Relaxed structures: I-42d CdSiAs2(110) on P4/mmm K2PtCl4(111)

3 cells of CdSiAs2(110) on 2 of K2PtCl4(111), with [1-10] along [01-1]; the film is strained by −3.4% and −4.7% in the plane and +3.7% along its normal. The learned potential PET-MAD placed the film on the substrate, for up to three pairs of terminations. DFT then relaxed up to 6 Å on each side of the interface, with the rest of the substrate held and the rest of the film rigid, and the same atoms of each slab alone.

The interface (66 As, 33 Cd, 48 Cl, 24 K, 12 Pt and 33 Si atoms), relaxed in r2SCAN+rVV10:
216
Lattice="8.063 0 0 3.9969 15.6049 0 0 0 56" pbc="T T F"
Cl 6.69 1.055 6.639
Cl 4.657 8.858 6.639
Cl 1.508 1.761 8.041
Cl 4.701 5.896 8.048
Cl 7.538 9.564 8.041
Cl 10.731 13.698 8.048
K 4.214 0.005 8.115
K 7.082 3.722 8.116
Pt 6.102 7.745 8.056
K 2.181 7.808 8.115
K 5.049 11.525 8.116
Pt 4.069 15.547 8.056
Cl 7.594 6.593 9.416
Cl 5.561 14.396 9.416
Cl 4.654 2.632 9.784
Cl 10.684 10.434 9.784
K 2.05 1.492 11.201
Pt 6.088 1.526 11.227
Cl 7.511 3.355 11.222
K 5.101 5.441 11.204
Cl 2.643 7.49 11.222
Pt 4.055 9.329 11.227
K 8.08 9.294 11.201
Cl 5.478 11.158 11.222
K 11.13 13.243 11.204
Cl 8.673 15.292 11.222
Cl 7.514 0.424 12.679
Cl 5.481 8.226 12.679
Cl 2.651 4.183 12.87
Cl 8.681 11.985 12.87
Cl 2.651 1.258 14.339
Pt 4.066 3.089 14.339
K 8.098 3.089 14.339
Cl 5.481 4.92 14.339
K 3.05 6.99 14.339
Cl 8.681 9.06 14.339
K 6.064 10.891 14.339
Pt 10.096 10.891 14.339
Cl 3.448 12.722 14.339
K 9.079 14.793 14.339
Cl 5.481 1.995 15.808
Cl 3.448 9.798 15.808
Cl 8.681 5.754 15.999
Cl 6.648 13.556 15.999
K 3.05 0.759 17.468
Cl 8.681 2.829 17.468
Pt 2.033 4.66 17.468
K 6.064 4.66 17.468
Cl 3.448 6.491 17.468
K 9.079 8.561 17.468
Cl 6.648 10.631 17.468
K 4.032 12.463 17.468
Pt 8.063 12.463 17.468
Cl 9.478 14.294 17.468
Cl 3.448 3.566 18.937
Cl 9.478 11.369 18.937
Cl 6.648 7.325 19.128
Cl 4.615 15.127 19.128
K 7.093 10.16 20.491
Cl 4.592 12.166 20.512
K 4.046 6.179 20.619
Pt 8.076 6.272 20.643
Cl 9.535 8.068 20.573
Pt 5.994 14.009 20.59
K 10.008 14.101 20.56
Cl 3.376 0.256 20.69
K 0.942 2.283 20.742
Cl 6.657 4.446 20.731
Cl 7.397 12.883 22.019
Cl 1.427 5.221 22.154
Cl 4.844 8.811 22.195
Cl 6.417 1.121 22.473
Cl 7.747 9.807 23.473
K 4.947 11.542 23.531
Cl 10.441 13.528 23.516
K 2.303 7.972 23.716
Pt 11.828 15.37 23.733
Pt 6.332 8.001 23.777
K 7.84 15.319 23.929
Cl 1.209 1.582 23.99
K 7.21 3.996 23.995
Cl 4.91 6.199 24.095
Cl 5.153 14.046 24.989
Cl 7.945 7.146 25.203
As 6.387 0.092 26.577
As 2.159 4.993 26.632
As 6.266 10.36 26.592
As 2.637 10.237 27.113
As 6.564 4.888 27.291
As 6.806 15.468 27.295
Cd 0.534 1.167 27.415
Cd 4.299 6.197 27.44
Si 8.473 6.197 27.417
Cd 8.412 11.498 27.491
Si 4.587 11.422 27.615
Si 4.745 1.027 27.803
As 8.484 7.859 29.075
Cd 6.34 9.367 29.131
Cd 10.402 14.612 29.089
Cd 2.307 4.197 29.181
Si 2.36 9.177 29.218
As 4.479 13.103 29.195
As 4.489 2.718 29.323
Si 6.437 14.391 29.338
Si 6.439 3.967 29.421
As 4.256 7.845 29.492
As 8.33 2.637 29.592
As 8.335 13.07 29.572
As 2.273 0.002 31.335
As 10.297 10.375 31.259
As 6.325 5.289 31.356
Si 0.43 1.385 31.534
Si 4.439 6.628 31.497
Cd 8.489 6.699 31.471
Cd 4.385 11.807 31.527
Si 8.473 11.79 31.516
Cd 4.446 1.37 31.579
As 2.577 5.253 31.643
As 6.59 10.426 31.623
As 10.633 15.601 31.63
As 8.616 2.66 33.476
As 4.574 7.861 33.476
As 8.593 13.063 33.476
Si 2.412 4.022 33.66
Cd 6.439 4.033 33.671
Cd 2.396 9.235 33.671
Si 6.432 9.223 33.66
Cd 6.416 14.436 33.671
Si 10.452 14.425 33.66
As 4.267 2.65 33.84
As 8.287 7.852 33.84
As 4.244 13.054 33.84
As 6.285 0.044 35.647
As 2.243 5.246 35.647
As 6.262 10.447 35.647
Cd 0.39 1.437 35.822
Si 4.432 1.418 35.823
Cd 4.41 6.639 35.822
Si 8.452 6.62 35.823
Si 4.409 11.822 35.823
Cd 8.43 11.841 35.822
As 2.569 0.063 36.01
As 6.589 5.265 36.01
As 10.608 10.467 36.01
As 4.585 2.66 37.804
As 8.605 7.861 37.804
As 4.562 13.063 37.804
Cd 2.408 4.033 37.999
Si 6.444 4.022 37.987
Si 2.401 9.223 37.987
Cd 6.428 9.235 37.999
Si 6.421 14.425 37.987
Cd 10.448 14.436 37.999
As 8.299 2.65 38.168
As 4.255 7.852 38.168
As 8.275 13.054 38.168
As 2.254 0.044 39.975
As 6.274 5.246 39.975
As 10.294 10.447 39.975
Cd 4.422 1.437 40.15
Cd 8.442 6.639 40.15
Cd 4.399 11.841 40.15
Si 0.401 1.418 40.151
Si 4.421 6.62 40.151
Si 8.441 11.822 40.151
As 6.6 0.063 40.338
As 2.557 5.265 40.338
As 6.577 10.467 40.338
As 8.616 2.66 42.132
As 4.574 7.861 42.132
As 8.593 13.063 42.132
Si 2.412 4.022 42.315
Cd 6.439 4.033 42.327
Cd 2.396 9.235 42.327
Si 6.432 9.223 42.315
Cd 6.416 14.436 42.327
Si 10.452 14.425 42.315
As 4.267 2.65 42.496
As 8.287 7.852 42.496
As 4.244 13.054 42.496
As 6.292 0.026 44.339
As 2.249 5.228 44.339
As 6.269 10.429 44.339
Cd 0.405 1.432 44.441
Si 4.417 1.387 44.443
Cd 4.425 6.634 44.441
Si 8.437 6.588 44.443
Si 4.394 11.79 44.443
Cd 8.445 11.836 44.441
As 2.564 0.022 44.667
As 6.584 5.223 44.667
As 10.604 10.425 44.667
As 4.559 2.681 46.367
As 8.579 7.883 46.367
As 4.536 13.085 46.367
Si 6.467 3.973 46.669
Si 2.424 9.174 46.669
Si 6.444 14.376 46.669
As 8.387 2.641 46.784
Cd 2.467 4.155 46.842
As 4.344 7.842 46.784
Cd 6.487 9.357 46.842
As 8.364 13.044 46.784
Cd 10.507 14.558 46.842
Si 8.261 0.922 48.338
Si 4.218 6.124 48.338
Si 8.237 11.325 48.338
Cd 4.443 1.069 48.388
Cd 8.463 6.271 48.388
Cd 4.42 11.472 48.388
As 6.193 4.97 48.781
As 10.213 10.172 48.781
As 6.17 15.373 48.781
As 2.506 5.153 49.387
As 6.526 10.355 49.387
As 10.546 15.556 49.387

The strained slab of I-42d CdSiAs2(110) alone (66 As, 33 Cd and 33 Si atoms), relaxed in r2SCAN+rVV10:
132
Lattice="8.063 0 0 3.9969 15.6049 0 0 0 35.84" pbc="T T F"
As 2.307 5.103 6.518
As 6.326 10.305 6.517
As 10.347 15.506 6.518
As 6.705 4.938 7.11
As 2.662 10.139 7.109
As 6.683 15.341 7.109
Cd 0.414 1.038 7.481
Cd 4.433 6.24 7.481
Cd 8.453 11.442 7.481
Si 4.648 0.907 7.561
Si 8.668 6.109 7.56
Si 4.625 11.311 7.56
As 4.517 2.622 9.113
Cd 2.374 4.141 9.06
As 8.537 7.824 9.113
Cd 6.394 9.343 9.059
As 4.495 13.025 9.113
Cd 10.415 14.544 9.06
Si 6.439 3.956 9.232
Si 2.397 9.158 9.231
Si 6.417 14.359 9.231
As 8.348 2.655 9.513
As 4.305 7.857 9.514
As 8.325 13.059 9.513
As 6.298 5.19 11.236
As 10.318 10.392 11.236
As 6.275 15.594 11.236
Si 0.435 1.376 11.453
Cd 4.442 1.39 11.463
Si 4.455 6.577 11.453
Cd 8.462 6.592 11.463
Cd 4.419 11.793 11.463
Si 8.475 11.779 11.453
As 2.589 5.199 11.557
As 6.609 10.401 11.557
As 10.629 15.602 11.557
As 8.63 2.637 13.404
As 4.587 7.839 13.404
As 8.607 13.04 13.404
Si 2.426 4 13.588
Cd 6.453 4.011 13.6
Cd 2.41 9.212 13.6
Si 6.446 9.201 13.588
Cd 6.43 14.414 13.6
Si 10.466 14.403 13.588
As 4.28 2.628 13.769
As 8.3 7.83 13.769
As 4.257 13.031 13.769
As 6.299 0.022 15.576
As 2.256 5.223 15.576
As 6.276 10.425 15.576
Cd 0.404 1.415 15.75
Si 4.446 1.396 15.752
Cd 4.424 6.617 15.75
Si 8.466 6.598 15.752
Si 4.423 11.799 15.752
Cd 8.444 11.818 15.75
As 2.582 0.041 15.938
As 6.602 5.243 15.938
As 10.622 10.444 15.938
As 4.598 2.637 17.732
As 8.618 7.839 17.732
As 4.575 13.04 17.732
Cd 2.421 4.011 17.927
Si 6.457 4 17.916
Si 2.414 9.201 17.916
Cd 6.441 9.212 17.927
Si 6.434 14.403 17.916
Cd 10.461 14.414 17.927
As 8.312 2.628 18.097
As 4.269 7.83 18.097
As 8.289 13.031 18.097
As 2.268 0.022 19.904
As 6.287 5.223 19.904
As 10.307 10.425 19.904
Si 0.414 1.396 20.08
Cd 4.435 1.415 20.078
Si 4.434 6.598 20.08
Cd 8.455 6.617 20.078
Cd 4.412 11.818 20.078
Si 8.454 11.799 20.08
As 6.614 0.041 20.266
As 2.571 5.243 20.266
As 6.59 10.444 20.266
As 8.63 2.637 22.06
As 4.587 7.839 22.06
As 8.607 13.04 22.06
Si 2.426 4 22.244
Si 6.446 9.201 22.244
Si 10.466 14.403 22.244
Cd 6.453 4.011 22.255
Cd 2.41 9.212 22.255
Cd 6.43 14.414 22.255
As 4.28 2.628 22.425
As 8.3 7.83 22.425
As 4.257 13.031 22.425
As 6.306 0.004 24.268
As 2.263 5.205 24.268
As 6.282 10.407 24.268
Cd 0.418 1.41 24.37
Si 4.43 1.365 24.371
Cd 4.438 6.612 24.37
Si 8.45 6.566 24.371
Si 4.407 11.768 24.371
Cd 8.458 11.813 24.37
As 2.577 0 24.596
As 6.597 5.201 24.596
As 10.617 10.403 24.596
As 4.573 2.659 26.296
As 8.593 7.861 26.296
As 4.55 13.062 26.296
Si 6.48 3.95 26.598
Si 2.438 9.152 26.598
Si 6.457 14.354 26.598
As 8.4 2.619 26.713
As 4.357 7.82 26.713
As 8.377 13.022 26.713
Cd 2.481 4.133 26.77
Cd 6.501 9.335 26.77
Cd 10.521 14.536 26.77
Si 8.274 0.9 28.266
Cd 4.456 1.047 28.316
Si 4.231 6.101 28.266
Cd 8.476 6.248 28.316
Si 8.251 11.303 28.266
Cd 4.433 11.45 28.316
As 6.206 4.948 28.71
As 10.226 10.149 28.71
As 6.183 15.351 28.71
As 2.52 5.131 29.315
As 6.539 10.332 29.315
As 10.559 15.534 29.315
